Relaxed structures from a DFT study of these cases:
- pseudomorphic Ag on Ta(110)
- Ag (Fm-3m)

They can include metastable forms and reference structures, such as a clean host or a free molecule. Learned potentials proposed many of the starting structures, and made any amorphous part.

A clean slab (Ta8), relaxed in r2SCAN+rVV10 with the first 2 atoms held:
8
Lattice="2.8529 0 0 1.9019 2.6897 0 0 0 38.3" pbc="T T F"
Ta 0 0 2
Ta 0.951 1.345 4.329
Ta 0 0 6.642
Ta 0.951 1.345 8.978
Ta 0 0 11.303
Ta 0.951 1.345 13.634
Ta 0 0 15.961
Ta 0.951 1.345 18.191

Whole layers (AgTa8), relaxed in r2SCAN+rVV10 with the first 2 atoms held:
9
Lattice="2.8529 0 0 1.9019 2.6897 0 0 0 38.3" pbc="T T F"
Ta 0 0 2
Ta 0.951 1.345 4.329
Ta 1.904 2.688 6.643
Ta 0.955 1.342 8.978
Ta 1.909 2.685 11.301
Ta 0.959 1.339 13.643
Ta 1.912 2.682 15.967
Ta 0.963 1.336 18.231
Ag 1.937 2.665 20.54

A clean slab (Ta8), relaxed in PBEsol with the first 2 atoms held:
8
Lattice="2.8418 0 0 1.8946 2.6793 0 0 0 38.1522" pbc="T T F"
Ta 0 0 1.992
Ta 0.947 1.34 4.313
Ta 0 0 6.616
Ta 0.947 1.34 8.943
Ta 0 0 11.26
Ta 0.947 1.34 13.581
Ta 0 0 15.9
Ta 0.947 1.34 18.121

Whole layers (AgTa8), relaxed in PBEsol with the first 2 atoms held:
9
Lattice="2.8418 0 0 1.8946 2.6793 0 0 0 38.1522" pbc="T T F"
Ta 0 0 1.992
Ta 0.947 1.34 4.313
Ta 1.897 2.678 6.616
Ta 0.952 1.336 8.94
Ta 1.902 2.674 11.251
Ta 0.957 1.333 13.581
Ta 1.907 2.671 15.895
Ta 0.961 1.33 18.152
Ag 1.953 2.638 20.442

A clean slab (Ta8), relaxed in rev-vdW-DF2 with the first 2 atoms held:
8
Lattice="2.8583 0 0 1.9055 2.6948 0 0 0 38.3732" pbc="T T F"
Ta 0 0 2.004
Ta 0.953 1.347 4.338
Ta 0 0 6.653
Ta 0.953 1.347 8.992
Ta 0 0 11.321
Ta 0.953 1.347 13.653
Ta 0 0 15.984
Ta 0.953 1.347 18.219

Whole layers (AgTa8), relaxed in rev-vdW-DF2 with the first 2 atoms held:
9
Lattice="2.8583 0 0 1.9055 2.6948 0 0 0 38.3732" pbc="T T F"
Ta 0 0 2.004
Ta 0.953 1.347 4.338
Ta 0 0 6.654
Ta 3.811 1.348 8.991
Ta 2.858 0.001 11.317
Ta 3.81 1.348 13.659
Ta 2.858 0.001 15.986
Ta 3.81 1.349 18.255
Ag 2.854 0.003 20.583

A clean slab (Ta8), relaxed in RPBE with the first 2 atoms held:
8
Lattice="2.8918 0 0 1.9279 2.7264 0 0 0 38.8232" pbc="T T F"
Ta 0 0 2.027
Ta 0.964 1.363 4.388
Ta 0 0 6.732
Ta 0.964 1.363 9.099
Ta 0 0 11.458
Ta 0.964 1.363 13.817
Ta 0 0 16.179
Ta 0.964 1.363 18.43

Whole layers (AgTa8), relaxed in RPBE with the first 2 atoms held:
9
Lattice="2.8918 0 0 1.9279 2.7264 0 0 0 38.8232" pbc="T T F"
Ta 0 0 2.027
Ta 0.964 1.363 4.388
Ta 1.928 2.726 6.733
Ta 0.965 1.363 9.099
Ta 1.929 2.725 11.456
Ta 0.965 1.362 13.827
Ta 1.929 2.725 16.186
Ta 0.966 1.361 18.472
Ag 1.939 2.718 20.849

Whole layers (Ag2Ta8), relaxed in r2SCAN+rVV10 with the first 2 atoms held:
10
Lattice="2.8529 0 0 1.9019 2.6897 0 0 0 38.3" pbc="T T F"
Ta 0 0 2
Ta 0.951 1.345 4.329
Ta 2.849 0.003 6.641
Ta 3.795 1.352 8.978
Ta 2.84 0.01 11.303
Ta 3.787 1.359 13.637
Ta 2.832 0.017 15.966
Ta 3.781 1.364 18.248
Ag 2.854 0.002 20.58
Ag 1.26 1.13 22.821

Whole layers (Ag2Ta8), relaxed in r2SCAN+rVV10 with the first 2 atoms held:
10
Lattice="2.8529 0 0 1.9019 2.6897 0 0 0 38.3" pbc="T T F"
Ta 0 0 2
Ta 0.951 1.345 4.329
Ta 2.853 0 6.642
Ta 3.803 1.345 8.979
Ta 2.852 0.001 11.304
Ta 3.803 1.346 13.638
Ta 2.852 0.001 15.968
Ta 0.952 1.345 18.25
Ag 1.959 2.649 20.582
Ag 1.333 1.075 22.824

Whole layers (Ag2Ta8), relaxed in PBEsol with the first 2 atoms held:
10
Lattice="2.8418 0 0 1.8946 2.6793 0 0 0 38.1522" pbc="T T F"
Ta 0 0 1.992
Ta 0.947 1.34 4.313
Ta 1.896 2.678 6.615
Ta 0.952 1.336 8.941
Ta 1.902 2.674 11.255
Ta 0.957 1.332 13.577
Ta 1.908 2.669 15.895
Ta 0.964 1.326 18.174
Ag 2.036 2.578 20.488
Ag 1.439 0.99 22.711

Whole layers (Ag2Ta8), relaxed in rev-vdW-DF2 with the first 2 atoms held:
10
Lattice="2.8583 0 0 1.9055 2.6948 0 0 0 38.3732" pbc="T T F"
Ta 0 0 2.004
Ta 0.953 1.347 4.338
Ta 0.001 0 6.653
Ta 0.954 1.347 8.991
Ta 1.907 2.694 11.319
Ta 0.956 1.345 13.654
Ta 1.91 2.692 15.985
Ta 0.96 1.343 18.275
Ag 2.022 2.613 20.619
Ag 1.41 1.024 22.894

Whole layers (Ag2Ta8), relaxed in RPBE with the first 2 atoms held:
10
Lattice="2.8918 0 0 1.9279 2.7264 0 0 0 38.8232" pbc="T T F"
Ta 0 0 2.027
Ta 0.964 1.363 4.388
Ta 1.929 2.725 6.732
Ta 0.968 1.36 9.1
Ta 1.934 2.721 11.458
Ta 0.972 1.357 13.822
Ta 1.939 2.717 16.186
Ta 0.979 1.352 18.492
Ag 2.038 2.647 20.885
Ag 1.411 1.046 23.239

Whole layers (Ag3Ta8), relaxed in r2SCAN+rVV10 with the first 2 atoms held:
11
Lattice="2.8529 0 0 1.9019 2.6897 0 0 0 38.3" pbc="T T F"
Ta 0 0 2
Ta 0.951 1.345 4.329
Ta 0 0 6.642
Ta 3.803 1.345 8.978
Ta 0 0 11.304
Ta 3.803 1.345 13.64
Ta 1.902 2.689 15.966
Ta 0.952 1.343 18.24
Ag 1.939 2.662 20.579
Ag 1.326 1.077 22.856
Ag 2.601 2.193 25.109

Whole layers (Ag3Ta8), relaxed in r2SCAN+rVV10 with the first 2 atoms held:
11
Lattice="2.8529 0 0 1.9019 2.6897 0 0 0 38.3" pbc="T T F"
Ta 0 0 2
Ta 0.951 1.345 4.329
Ta 2.852 0.001 6.642
Ta 3.802 1.347 8.979
Ta 2.85 0.002 11.305
Ta 3.8 1.348 13.64
Ta 2.848 0.004 15.967
Ta 3.799 1.348 18.241
Ag 1.923 2.675 20.58
Ag 1.282 1.11 22.859
Ag 1.934 2.666 25.115

Whole layers (Ag3Ta8), relaxed in r2SCAN+rVV10 with the first 2 atoms held:
11
Lattice="2.8529 0 0 1.9019 2.6897 0 0 0 38.3" pbc="T T F"
Ta 0 0 2
Ta 0.951 1.345 4.329
Ta 1.904 2.688 6.642
Ta 0.956 1.342 8.978
Ta 1.91 2.685 11.304
Ta 0.962 1.338 13.639
Ta 1.916 2.68 15.965
Ta 0.969 1.333 18.238
Ag 1.979 2.636 20.578
Ag 1.38 1.041 22.855
Ag 2.663 2.152 25.107

Whole layers (Ag3Ta8), relaxed in PBEsol with the first 2 atoms held:
11
Lattice="2.8418 0 0 1.8946 2.6793 0 0 0 38.1522" pbc="T T F"
Ta 0 0 1.992
Ta 0.947 1.34 4.313
Ta 1.897 2.678 6.616
Ta 0.953 1.336 8.94
Ta 1.904 2.673 11.255
Ta 0.96 1.331 13.578
Ta 1.911 2.667 15.893
Ta 0.968 1.325 18.164
Ag 1.995 2.608 20.485
Ag 1.408 1.012 22.748
Ag 2.693 2.113 24.974

Whole layers (Ag3Ta8), relaxed in rev-vdW-DF2 with the first 2 atoms held:
11
Lattice="2.8583 0 0 1.9055 2.6948 0 0 0 38.3732" pbc="T T F"
Ta 0 0 2.004
Ta 0.953 1.347 4.338
Ta 2.858 0 6.654
Ta 3.809 1.349 8.992
Ta 2.856 0.002 11.32
Ta 3.808 1.349 13.656
Ta 2.855 0.002 15.985
Ta 3.809 1.349 18.269
Ag 1.954 2.66 20.621
Ag 1.353 1.063 22.927
Ag 2.645 2.171 25.211

Whole layers (Ag3Ta8), relaxed in RPBE with the first 2 atoms held:
11
Lattice="2.8918 0 0 1.9279 2.7264 0 0 0 38.8232" pbc="T T F"
Ta 0 0 2.027
Ta 0.964 1.363 4.388
Ta 2.888 0.003 6.733
Ta 3.847 1.37 9.101
Ta 2.878 0.01 11.46
Ta 3.836 1.377 13.825
Ta 2.867 0.017 16.187
Ta 3.829 1.383 18.488
Ag 2.884 0.006 20.892
Ag 1.276 1.142 23.281
Ag 2.555 2.284 25.652

Whole layers (AgTa8), relaxed in PBEsol with the first 2 atoms held:
9
Lattice="2.8418 0 0 1.8946 2.6793 0 0 0 38.1522" pbc="T T F"
Ta 0 0 1.992
Ta 0.947 1.34 4.313
Ta 0 0 6.617
Ta 0.948 1.339 8.941
Ta 1.896 2.679 11.26
Ta 0.948 1.339 13.577
Ta 2.841 0.001 15.836
Ag 3.741 1.374 18.198
Ta 2.563 0.197 20.529

Whole layers (AgTa8), relaxed in rev-vdW-DF2 with the first 2 atoms held:
9
Lattice="2.8583 0 0 1.9055 2.6948 0 0 0 38.3732" pbc="T T F"
Ta 0 0 2.004
Ta 0.953 1.347 4.338
Ta 0 0 6.655
Ta 0.953 1.347 8.992
Ta 1.906 2.694 11.325
Ta 0.953 1.347 13.656
Ta 2.856 0.001 15.928
Ag 3.744 1.394 18.318
Ta 2.553 0.215 20.681

Whole layers (AgTa8, net moment 0.2 μB), relaxed in RPBE with the first 2 atoms held:
9
Lattice="2.8918 0 0 1.9279 2.7264 0 0 0 38.8232" pbc="T T F"
Ta 0 0 2.027
Ta 0.964 1.363 4.388
Ta 0 0 6.734
Ta 0.964 1.363 9.102
Ta 1.928 2.726 11.465
Ta 3.856 1.364 13.824
Ta 2.889 0.002 16.116
Ag 3.798 1.405 18.565
Ta 2.636 0.181 20.976

Whole layers (AgTa8, net moment 0.2 μB), relaxed in r2SCAN+rVV10 with the first 2 atoms held:
9
Lattice="2.8529 0 0 1.9019 2.6897 0 0 0 38.3" pbc="T T F"
Ta 0 0 2
Ta 0.951 1.345 4.329
Ta 0.001 0 6.643
Ta 0.952 1.344 8.981
Ta 1.904 2.689 11.314
Ta 0.953 1.343 13.638
Ta 1.905 2.687 15.903
Ag 0.961 1.338 18.284
Ta 1.936 2.666 20.638
